Relaxed structures from a DFT study of an O vacancy near the interface of amorphous Al2O3 on amorphous InGaZnO4

They can include metastable forms and reference structures, such as a clean host or a free molecule. Learned potentials proposed many of the starting structures, and made any amorphous part.

A periodic cell (Al52Ga20In20O157Zn20), relaxed in r2SCAN:
269
Lattice="11 0 0 0 11 0 0 0 25.6374" pbc="T T T"
O 0.803 10.147 0.017
In 2.557 3.822 0.434
O 7.616 9.245 0.396
O 5.717 7.085 0.619
Zn 3.488 0.514 0.683
Ga 5.64 5.201 1.042
O 5.78 3.128 1.089
In 3.65 7.503 1.06
Zn 6.965 10.91 1.063
O 1.533 7.817 1.16
O 3.797 5.321 1.286
In 0.238 6.207 1.272
Zn 10.798 3.024 1.516
O 9.158 6.307 1.493
In 9.175 8.468 1.545
O 0.012 1.106 1.558
O 3.352 9.84 1.631
O 3.018 2.165 1.715
O 8.883 3.506 1.658
Zn 1.425 9.725 1.796
O 0.904 4.414 2.231
O 5.663 0.288 2.473
O 8.497 10.784 2.491
Ga 5.673 2.132 2.567
Zn 8.331 5.292 2.833
O 6.336 5.44 2.832
Ga 10.201 0.297 2.971
O 4.273 7.673 3.101
Ga 2.771 2.055 3.514
O 0.388 9.902 3.452
Zn 8.801 2.759 3.592
O 0.817 6.747 3.575
In 4.183 9.892 3.551
O 7.048 2.147 3.804
O 4.518 2.756 3.899
Ga 10.512 8.14 3.869
Zn 4.856 4.758 3.954
Ga 1.228 4.897 4.002
Zn 2.686 7.181 4.135
In 7.243 10.963 4.236
O 2.884 0.418 4.291
O 9.314 4.447 4.345
In 5.989 7.316 4.32
O 10.05 1.454 4.427
O 1.588 3.047 4.461
O 3.084 5.283 4.554
O 5.927 9.389 4.554
O 7.87 6.95 5.047
Zn 1.5 10.231 5.039
O 2.836 8.834 5.087
Ga 5.65 2.511 5.5
O 6.086 4.319 5.528
O 8.688 10.101 5.505
Zn 0.037 3.028 5.688
O 10.607 8.21 5.698
O 0.777 4.989 5.906
O 6.537 0.994 5.987
In 8.21 5.057 5.971
O 4.998 6.853 6.146
In 2.721 4.119 6.4
In 9.732 0.574 6.468
O 4.084 2.396 6.59
In 8.624 8.281 6.605
Zn 0.228 6.64 6.686
O 0.779 10.803 6.756
In 3.802 8.328 6.893
O 9.67 2.629 7.021
Zn 2.684 0.986 7.057
O 1.437 2.592 7.203
O 4.083 10.43 7.284
Zn 5.591 5.427 7.377
O 9.365 6.357 7.39
O 1.685 7.743 7.604
In 6.298 10.857 7.682
O 7.382 4.453 7.793
O 7.006 8.86 7.83
Ga 0.775 9.354 7.926
O 8.39 0.437 8.137
O 3.94 4.554 8.055
In 8.035 2.569 8.496
Ga 4.351 2.745 8.55
O 10.075 9.076 8.633
O 6.021 1.905 8.652
In 0.212 3.07 8.836
Zn 8.496 5.537 9.018
O 4.136 8.354 9.016
O 3.265 1.203 9.105
Ga 3.814 10.255 9.191
O 5.899 6.136 9.268
O 1.908 9.803 9.376
O 10.893 1.152 9.605
O 9.386 3.818 9.63
Zn 2.236 7.627 9.568
In 6.244 8.171 9.654
O 5.618 10.421 9.818
O 1.697 3.909 10.011
In 9.309 10.916 9.969
Zn 1.604 0.557 10.147
Ga 9.963 7.905 10.134
O 8.298 7.073 10.229
Ga 4.668 5.294 10.329
O 4.528 3.427 10.382
O 0.477 6.944 10.377
Zn 6.055 1.304 10.556
O 8.018 1.492 10.59
O 3.187 6.432 10.76
Ga 2.874 3.01 11.198
O 9.751 9.377 11.303
In 1.239 5.36 11.585
O 2.181 1.409 11.738
In 9.166 2.827 11.692
O 3.376 9.361 11.847
O 5.89 8.492 11.946
O 5.431 5.93 12.006
Zn 7.518 6.259 11.953
Ga 4.218 7.515 11.979
O 10.938 3.703 12.155
O 5.21 1.231 12.259
O 8.129 4.521 12.402
Zn 5.005 10.333 12.37
O 2.849 4.253 12.526
O 10.139 1.126 12.809
Ga 0.963 1.285 13.1
Ga 9.801 8.912 13.09
O 8.304 7.729 13.202
Ga 2.287 9.121 13.336
Zn 4.364 4.901 13.431
O 0.558 8.251 13.415
O 3.268 7.338 13.517
Ga 5.934 2.039 13.704
O 0.629 5.569 13.669
O 7.79 2.185 13.803
Ga 6.698 8.429 13.755
Al 0.002 3.971 13.903
O 1.515 10.75 13.946
O 5.88 3.845 14.025
Al 7.768 4.055 14.065
O 6.266 10.185 14.056
O 1.018 2.61 14.355
O 9.5 9.915 14.577
Al 0.68 6.958 14.651
In 9.312 1.05 14.803
O 9.487 3.845 14.845
O 7.482 5.568 15.042
O 3.113 9.222 15.111
O 5.758 7.603 15.216
Al 3.673 7.501 15.328
O 5.335 1.438 15.391
O 4.154 5.686 15.356
O 10.23 7.211 15.598
Al 1.947 10.42 15.685
Al 6.206 10.916 15.664
Al 5.852 5.662 15.84
O 2.001 6.756 15.756
O 3.084 3.387 15.866
Al 9.845 8.95 16.031
Al 1.403 2.516 16.123
Al 2.503 5.044 16.121
Al 8.675 6.456 16.051
O 7.848 0.265 16.238
O 2.243 0.986 16.327
O 10.544 1.865 16.435
Al 4.607 2.735 16.439
O 0.713 4.251 16.414
O 8.217 8.216 16.361
O 0.462 9.648 16.407
Al 9.859 3.562 16.696
O 5.767 4.073 16.799
O 5.556 9.746 16.797
Al 6.536 8.207 16.924
O 8.095 2.759 17.224
O 8.937 5.114 17.2
O 4.002 7.672 17.283
O 6.665 6.378 17.374
Al 7.319 4.271 17.63
O 2.735 10.134 17.705
Al 7.932 1.112 17.79
O 4.295 1.882 17.941
O 2.622 5.218 17.883
Al 4.22 9.314 17.854
O 1.544 2.52 18.128
Al 0.99 9.55 18.124
Al 2.631 1.01 18.175
Al 2.792 6.882 18.335
Al 1.157 4.309 18.501
O 10.278 3.459 18.576
O 1.399 7.904 18.563
O 10.223 9.059 18.633
O 6.515 0.501 18.679
O 6.804 8.495 18.704
O 9.352 0.787 18.787
Al 10.913 1.778 18.752
O 0.889 0.177 18.885
O 0.11 5.704 18.908
Al 7.244 6.783 19.127
O 7.504 4.665 19.346
Al 9.475 5.001 19.305
Al 10.721 7.394 19.298
O 8.963 6.789 19.378
Al 5.108 1.438 19.47
O 4.613 9.321 19.632
Al 9.535 10.286 19.703
Al 6.44 9.934 19.806
O 3.384 0.791 19.918
O 3.536 6.753 19.934
O 1.907 4.252 20.27
O 6.006 6.361 20.324
O 5.968 2.763 20.422
O 0.473 1.89 20.534
O 8.043 10.152 20.547
Al 6.159 4.601 20.738
Al 4.912 7.734 20.727
Al 1.03 0.175 20.777
O 2.078 9.698 20.838
O 5.621 0.292 20.931
Al 3.002 5.448 20.983
O 0.151 7.421 21.014
Al 3.776 10.347 21.012
O 9.739 4.723 21.092
O 10.488 10.375 21.137
Al 1.375 3.041 21.442
O 6.281 8.717 21.448
O 4.43 4.557 21.585
Al 6.541 1.64 21.737
Al 1.705 8.132 21.768
Al 0.166 5.774 21.881
O 3.722 8.324 21.984
O 1.972 6.302 22.118
Al 7.684 9.485 22.138
O 8.233 2.142 22.221
Al 8.766 3.893 22.312
O 7.177 4.725 22.268
O 2.798 2.445 22.367
O 1.115 0.388 22.601
O 0.612 4.042 22.63
O 3.92 10.895 22.829
Al 4.203 3.365 22.876
Al 10.7 10.18 22.908
O 9.148 9.017 22.997
O 5.616 2.281 23.12
O 7.114 10.975 23.124
Al 2.567 0.936 23.299
O 0.833 8.786 23.254
O 10.306 6.074 23.399
O 5.159 6.431 23.514
Al 4.229 7.869 23.601
Al 8.428 1.152 23.739
Al 6.696 5.72 23.668
Al 5.4 10.737 23.803
Al 9.489 7.511 23.919
O 9.987 0.444 24.114
O 9.228 3.853 24.065
Al 0.006 4.302 24.245
O 7.743 7.085 24.18
O 5.484 9.036 24.238
O 4.114 3.453 24.639
O 2.936 8.039 24.743
O 2.249 1.141 24.968
Al 5.647 2.455 25.021
Al 1.165 8.515 25.021
O 7.536 1.893 25.097
O 6.746 4.658 25.124
Al 6.641 8.081 25.186
O 5.244 0.679 25.299
O 0.295 2.773 25.254
O 1.129 5.208 25.285
Al 0.443 0.908 25.378
O 10.384 7.92 25.389
Ga 8.206 3.575 25.61

A periodic cell (Al52Ga20In20O157Zn20), relaxed in r2SCAN:
269
Lattice="11 0 0 0 11 0 0 0 25.6374" pbc="T T T"
Ga 8.378 3.954 0.349
O 7.681 9.438 0.291
O 0.272 9.902 0.253
In 2.631 3.895 0.504
Zn 3.577 0.502 0.677
O 5.744 7.211 0.709
Zn 7.193 0.257 0.827
O 5.797 3.223 1.148
Ga 5.677 5.299 1.077
In 3.62 7.547 1.055
O 1.445 7.736 1.138
In 0.118 6.113 1.167
O 3.832 5.405 1.289
O 9.063 5.542 1.278
In 9.428 8.891 1.277
O 9.079 2.834 1.62
Zn 10.997 2.879 1.614
O 3.329 9.81 1.623
O 0.36 0.977 1.73
O 3.087 2.148 1.668
Zn 1.444 9.672 1.844
O 1.009 4.402 2.159
O 5.803 0.287 2.365
O 8.69 10.755 2.428
Ga 5.723 2.123 2.553
O 6.336 5.499 2.875
Ga 10.318 0.321 3.078
Zn 8.352 5.669 3.091
O 4.231 7.682 3.097
Ga 2.797 2.002 3.464
Zn 8.813 2.821 3.534
O 0.827 6.671 3.54
O 0.375 9.791 3.494
In 4.228 9.876 3.52
O 7.083 2.133 3.821
Ga 10.512 8.034 3.767
O 4.537 2.705 3.891
Zn 4.895 4.705 3.984
Ga 1.27 4.851 3.966
Zn 2.675 7.148 4.129
In 7.302 10.943 4.129
O 2.878 0.356 4.229
O 9.352 4.466 4.341
In 5.963 7.298 4.278
O 1.596 3 4.392
O 10.068 1.474 4.492
O 3.114 5.247 4.545
O 5.988 9.364 4.47
O 7.917 6.842 4.852
O 2.865 8.787 5.096
Zn 1.522 10.158 5.052
Ga 5.675 2.442 5.488
O 6.119 4.254 5.54
O 8.711 10.085 5.457
O 10.555 8.097 5.599
Zn 0.05 2.982 5.666
O 6.532 0.901 5.932
O 0.801 4.939 5.88
In 8.228 4.966 5.995
O 5.056 6.829 6.134
In 2.734 4.064 6.377
In 9.722 0.55 6.494
In 8.621 8.241 6.521
O 4.099 2.348 6.574
Zn 0.22 6.593 6.646
O 0.768 10.748 6.74
In 3.812 8.273 6.895
O 9.661 2.633 7.034
Zn 2.703 0.942 7.055
O 1.441 2.54 7.171
O 9.331 6.327 7.346
O 4.086 10.382 7.268
Zn 5.6 5.39 7.382
O 1.663 7.705 7.585
In 6.313 10.811 7.648
O 7.381 4.427 7.821
O 7.005 8.798 7.753
Ga 0.777 9.328 7.943
O 3.941 4.517 8.023
O 8.388 0.406 8.149
In 8.044 2.549 8.534
Ga 4.363 2.717 8.542
O 6.029 1.873 8.637
O 10.074 9.05 8.622
In 0.211 3.05 8.807
Zn 8.505 5.524 9.025
O 4.143 8.31 9.004
O 3.288 1.162 9.082
Ga 3.831 10.209 9.18
O 5.892 6.109 9.265
O 1.923 9.765 9.371
O 10.914 1.107 9.524
O 9.41 3.819 9.647
Zn 2.221 7.572 9.553
In 6.266 8.143 9.621
O 5.657 10.372 9.769
O 1.665 3.896 10.01
In 9.322 10.927 10.003
Zn 1.623 0.539 10.106
Ga 9.958 7.901 10.132
O 8.286 7.072 10.215
Ga 4.667 5.282 10.344
O 4.508 3.417 10.369
O 0.457 6.912 10.36
Zn 6.07 1.251 10.537
O 8.03 1.514 10.585
O 3.181 6.412 10.758
Ga 2.857 3.014 11.196
O 9.742 9.365 11.302
In 1.179 5.326 11.599
O 2.176 1.398 11.694
In 9.176 2.844 11.732
O 3.385 9.357 11.817
O 5.895 8.482 11.947
O 5.424 5.923 12.011
Zn 7.515 6.283 11.963
Ga 4.217 7.51 11.964
O 5.212 1.212 12.231
O 10.952 3.662 12.262
O 8.118 4.543 12.392
Zn 4.994 10.319 12.395
O 2.829 4.246 12.533
O 10.112 1.05 12.743
Ga 0.932 1.259 13.03
Ga 9.799 8.942 13.105
O 8.306 7.749 13.212
Ga 2.292 9.116 13.313
Zn 4.349 4.896 13.434
O 0.551 8.277 13.407
O 3.264 7.353 13.504
O 0.574 5.614 13.635
Ga 5.931 2.033 13.674
O 7.787 2.181 13.741
Ga 6.694 8.436 13.758
O 1.541 10.751 13.9
O 5.875 3.838 14.01
Al 7.754 4.061 14.05
Al 0.07 3.988 14.056
O 6.257 10.191 14.058
O 0.998 2.502 14.333
Al 0.659 6.985 14.642
O 9.503 9.938 14.602
In 9.318 1.074 14.775
O 9.442 3.786 14.837
O 7.483 5.581 15.034
O 3.136 9.241 15.095
O 5.752 7.61 15.219
O 4.142 5.702 15.343
Al 3.661 7.514 15.32
O 5.33 1.451 15.368
O 10.225 7.243 15.614
Al 1.97 10.448 15.637
O 1.99 6.78 15.736
Al 6.198 10.931 15.663
O 3.091 3.407 15.83
Al 5.844 5.695 15.823
Al 8.66 6.496 16.047
Al 1.428 2.522 16.078
O 0.681 4.268 16.07
Al 2.466 5.054 16.083
Al 9.852 8.982 16.073
O 7.839 0.318 16.214
O 2.275 1.002 16.31
Al 4.616 2.764 16.41
O 8.205 8.251 16.36
O 0.497 9.672 16.367
O 10.553 1.871 16.474
Al 9.839 3.574 16.663
O 5.766 4.104 16.771
O 5.551 9.755 16.795
Al 6.532 8.223 16.932
O 8.094 2.809 17.242
O 8.948 5.147 17.19
O 3.979 7.668 17.294
O 6.668 6.393 17.365
Al 7.3 4.324 17.623
O 2.76 10.171 17.708
Al 7.919 1.151 17.772
O 4.325 1.944 17.935
O 2.537 5.214 17.856
Al 4.216 9.312 17.856
Al 2.662 1.061 18.148
O 1.562 2.586 18.06
Al 1.015 9.591 18.078
Al 2.755 6.877 18.338
O 10.34 3.518 18.497
O 10.207 9.102 18.548
Al 10.907 1.792 18.638
O 1.397 7.955 18.562
O 6.509 0.536 18.65
Al 1.178 4.306 18.652
O 6.76 8.502 18.716
O 0.895 0.21 18.831
O 9.343 0.815 18.756
O 0.145 5.753 18.902
Al 7.224 6.789 19.148
Al 9.479 5.054 19.207
O 7.488 4.747 19.333
O 8.965 6.843 19.32
Al 10.719 7.447 19.271
Al 5.151 1.525 19.481
O 4.574 9.349 19.643
Al 9.503 10.304 19.658
Al 6.405 9.972 19.798
O 3.359 0.907 19.898
O 3.481 6.735 19.949
O 0.471 1.921 20.443
O 1.903 4.237 20.358
O 5.977 6.391 20.36
O 6.032 2.804 20.479
O 8.018 10.172 20.518
Al 1.006 0.205 20.717
Al 4.866 7.766 20.744
Al 6.188 4.63 20.808
O 5.591 0.358 20.881
O 9.781 4.729 20.939
O 2.106 9.764 20.864
O 0.132 7.496 21.001
Al 3.791 10.494 20.954
Al 2.973 5.473 21.069
O 10.474 10.378 21.083
Al 1.319 2.99 21.49
O 6.223 8.777 21.468
O 4.408 4.578 21.65
Al 6.64 1.653 21.847
Al 0.065 5.803 21.8
Al 1.691 8.18 21.785
O 3.643 8.208 22.025
Al 7.617 9.61 22.147
O 1.833 6.27 22.16
O 8.305 2.367 22.312
O 7.217 4.866 22.333
Al 8.915 4.221 22.41
O 1.031 0.488 22.531
O 2.72 2.469 22.528
O 0.406 3.947 22.634
O 3.901 10.924 22.772
Al 4.187 3.371 22.933
Al 10.628 10.261 22.874
O 7.002 0.093 23.005
O 9.095 9.09 22.998
O 5.652 2.395 23.15
O 9.8 5.957 23.084
Al 2.501 0.85 23.321
O 0.788 8.876 23.277
Al 6.631 5.785 23.74
O 5.053 6.411 23.672
Al 4.189 7.895 23.651
Al 9.327 7.484 23.788
Al 5.382 10.805 23.769
Al 8.732 1.754 23.938
O 10.029 0.556 24.187
O 7.623 7.194 24.209
O 9.338 3.598 24.289
Al 0.151 3.912 24.337
O 5.412 9.102 24.274
O 4.114 3.461 24.699
O 2.855 8.074 24.76
O 2.16 0.51 24.976
Al 1.06 8.427 25.019
Al 5.73 2.535 25.051
O 5.197 0.772 25.243
O 7.521 1.906 25.229
O 6.817 4.715 25.192
O 1.069 5.116 25.201
O 10.342 7.616 25.242
O 0.619 2.553 25.342
Al 6.619 8.236 25.252
Al 0.445 0.714 25.502

A periodic cell (Al52Ga20In20O157Zn20, charge +1, net moment 1 μB), relaxed in r2SCAN:
269
Lattice="11 0 0 0 11 0 0 0 25.6374" pbc="T T T"
O 7.558 9.326 0.18
O 0.317 9.981 0.241
In 2.476 3.863 0.476
O 5.712 7.089 0.581
Zn 3.438 0.564 0.709
Zn 6.556 10.739 0.882
Ga 5.614 5.209 1.048
In 3.623 7.494 1.037
O 5.773 3.157 1.139
O 1.467 7.762 1.118
In 9.424 9.027 1.05
O 9.145 4.428 1.219
O 3.774 5.342 1.252
In 0.148 6.152 1.321
O 10.761 1.174 1.543
Zn 10.64 3.086 1.505
O 3.375 9.806 1.56
O 2.921 2.174 1.696
Zn 1.501 9.628 1.825
O 0.903 4.362 2.236
O 9.606 7.271 2.449
O 5.68 0.246 2.473
O 8.709 10.334 2.511
Ga 5.938 2.098 2.586
O 6.407 5.474 2.792
Zn 8.406 5.487 2.855
Ga 10.24 0.227 3.013
O 4.318 7.67 3.058
O 7.572 1.854 3.357
O 0.322 9.659 3.377
Ga 2.842 2.028 3.512
In 4.191 9.849 3.537
O 1.034 6.659 3.587
O 4.676 2.61 3.88
Ga 10.659 7.873 3.91
Zn 5.011 4.663 3.994
Ga 1.341 4.815 3.999
O 2.78 0.316 4.103
In 7.322 10.822 4.136
Zn 2.862 7.084 4.22
O 9.363 4.539 4.252
In 6.033 7.294 4.307
Zn 8.884 2.705 4.357
O 10.298 1.286 4.485
O 1.694 3.003 4.547
O 3.22 5.176 4.547
O 5.931 9.353 4.558
Zn 1.476 10.129 4.994
O 7.902 6.911 5.066
O 2.881 8.795 5.09
O 6.235 4.136 5.469
O 8.681 10.061 5.54
Ga 5.532 2.437 5.635
O 10.643 8.142 5.689
O 6.547 0.963 5.818
Zn 0.135 3.062 5.868
O 0.854 4.995 5.904
In 8.297 5.031 6
O 5.027 6.805 6.138
In 9.804 0.521 6.445
O 9.298 2.712 6.495
In 2.751 4.135 6.457
O 3.972 2.339 6.624
In 8.663 8.241 6.62
Zn 0.301 6.62 6.768
O 0.872 10.78 6.751
In 3.879 8.34 6.898
Zn 2.583 0.973 7.178
O 4.15 10.444 7.274
O 1.348 2.654 7.367
O 9.44 6.338 7.412
Zn 5.65 5.501 7.468
O 1.748 7.736 7.621
In 6.37 10.858 7.592
O 7.385 4.536 7.826
O 7.059 8.87 7.839
Ga 0.845 9.347 7.963
O 8.481 0.502 8.09
O 4.027 4.526 8.054
In 8.071 2.609 8.393
O 6.058 1.907 8.547
Ga 4.381 2.743 8.607
O 10.135 9.083 8.642
Zn 8.552 5.562 9.045
O 4.201 8.363 9.02
O 3.295 1.212 9.139
In 0.366 3.107 9.17
Ga 3.895 10.266 9.173
O 5.948 6.177 9.344
O 1.988 9.801 9.387
O 9.437 3.788 9.544
O 10.979 1.123 9.643
Zn 2.321 7.62 9.581
In 6.309 8.221 9.692
O 5.685 10.452 9.796
In 9.346 10.926 9.956
O 1.919 3.965 10.118
Zn 1.675 0.49 10.248
Ga 10.043 7.916 10.163
O 8.376 7.085 10.257
O 4.647 3.427 10.43
Ga 4.767 5.304 10.425
O 0.561 6.946 10.393
Zn 6.109 1.301 10.523
O 8.049 1.509 10.543
O 3.265 6.439 10.801
Ga 3.029 2.996 11.326
O 9.814 9.398 11.314
In 9.136 2.811 11.724
In 1.36 5.405 11.653
O 2.216 1.428 11.79
O 3.384 9.38 11.874
Zn 7.582 6.292 11.979
Ga 4.257 7.554 12.01
O 5.909 8.538 11.955
O 10.943 3.722 12.084
O 5.494 5.97 12.084
O 5.213 1.268 12.227
O 8.143 4.53 12.406
Zn 5 10.371 12.389
O 2.92 4.252 12.625
O 10.14 1.145 12.822
Ga 0.963 1.286 13.123
Ga 9.814 8.935 13.102
O 8.312 7.758 13.219
O 0.557 8.246 13.433
Ga 2.282 9.117 13.35
Zn 4.417 4.963 13.493
O 3.274 7.338 13.526
Ga 5.934 2.049 13.695
O 0.624 5.567 13.674
O 7.795 2.189 13.776
Al 10.976 3.972 13.848
Ga 6.703 8.453 13.769
O 5.898 3.846 14.045
O 1.495 10.744 13.951
Al 7.763 4.07 14.071
O 6.248 10.208 14.059
O 0.998 2.636 14.348
O 9.49 9.926 14.593
Al 0.657 6.955 14.669
In 9.294 1.05 14.814
O 9.483 3.857 14.832
O 7.474 5.581 15.054
O 3.107 9.231 15.119
O 5.751 7.623 15.225
Al 3.661 7.513 15.342
O 5.314 1.454 15.378
O 4.151 5.705 15.389
O 10.212 7.214 15.618
Al 1.934 10.424 15.69
Al 6.173 10.93 15.665
O 1.988 6.763 15.76
O 3.065 3.401 15.863
Al 5.848 5.683 15.862
Al 1.389 2.534 16.116
Al 2.491 5.055 16.129
Al 8.653 6.473 16.069
Al 9.829 8.957 16.051
O 7.815 0.272 16.236
O 2.22 0.999 16.313
O 10.531 1.872 16.437
Al 4.587 2.748 16.43
O 0.699 4.263 16.435
O 8.198 8.232 16.373
O 0.452 9.647 16.403
Al 9.851 3.575 16.681
O 5.745 4.085 16.806
O 5.53 9.761 16.804
Al 6.517 8.227 16.93
O 8.073 2.762 17.203
O 8.916 5.118 17.209
O 3.977 7.68 17.295
O 6.65 6.396 17.381
Al 7.297 4.263 17.627
O 2.705 10.147 17.699
Al 7.889 1.122 17.783
Al 4.188 9.325 17.849
O 4.265 1.886 17.926
O 2.608 5.224 17.891
O 1.521 2.523 18.125
Al 0.965 9.553 18.117
Al 2.601 1.02 18.16
Al 2.768 6.887 18.346
Al 1.135 4.313 18.486
O 10.253 3.463 18.554
O 1.376 7.916 18.58
O 10.181 9.055 18.598
O 6.475 0.514 18.684
Al 10.874 1.779 18.711
O 6.77 8.504 18.716
O 9.311 0.787 18.768
O 0.843 0.179 18.869
O 0.093 5.714 18.905
Al 7.209 6.787 19.132
O 7.462 4.662 19.341
Al 9.451 5.005 19.26
Al 10.687 7.4 19.287
O 8.931 6.789 19.37
Al 5.056 1.441 19.458
O 4.569 9.329 19.63
Al 9.472 10.276 19.667
Al 6.388 9.947 19.8
O 3.344 0.796 19.905
O 3.508 6.748 19.949
O 1.883 4.252 20.271
O 5.965 6.364 20.33
O 5.899 2.77 20.408
O 0.417 1.895 20.511
O 7.989 10.164 20.539
Al 6.103 4.593 20.709
Al 4.871 7.744 20.729
Al 0.947 0.18 20.751
O 2.004 9.717 20.836
O 5.569 0.295 20.94
O 9.733 4.696 21.035
Al 2.969 5.448 21.002
O 0.097 7.433 21.012
Al 3.709 10.349 21.003
O 10.417 10.35 21.108
Al 1.345 3.021 21.422
O 6.232 8.726 21.466
O 4.378 4.537 21.631
Al 6.486 1.654 21.717
Al 0.149 5.746 21.823
Al 1.64 8.149 21.758
O 3.657 8.377 21.957
O 1.932 6.331 22.111
Al 7.627 9.521 22.133
O 8.177 2.14 22.165
Al 8.728 3.884 22.219
O 7.137 4.72 22.22
O 2.716 2.389 22.41
O 0.996 0.394 22.574
O 0.633 4.054 22.609
O 3.834 10.906 22.827
Al 4.123 3.311 22.893
Al 10.616 10.185 22.875
O 9.081 9.006 22.998
O 7.073 0.009 23.131
O 5.566 2.265 23.127
Al 2.441 0.872 23.328
O 10.245 6.023 23.312
O 0.752 8.807 23.29
O 5.089 6.516 23.473
Al 6.579 5.717 23.576
Al 4.145 7.944 23.577
Al 8.373 1.226 23.73
Al 9.41 7.435 23.796
Al 5.341 10.801 23.751
O 9.24 3.78 23.936
O 9.898 0.434 24.127
O 7.682 7.027 24.13
Al 10.99 4.27 24.21
O 5.4 9.093 24.229
O 4.011 3.375 24.666
O 2.858 8.07 24.733
O 2.048 0.761 25.005
Al 5.641 2.538 25.04
O 6.585 4.615 25.006
Al 1.074 8.412 25.024
O 7.527 2.02 25.095
Al 6.578 8.069 25.088
O 0.316 2.75 25.245
O 5.208 0.716 25.293
O 1.036 5.228 25.291
O 10.281 7.665 25.335
Al 0.271 0.88 25.423
Ga 8.191 3.746 25.461
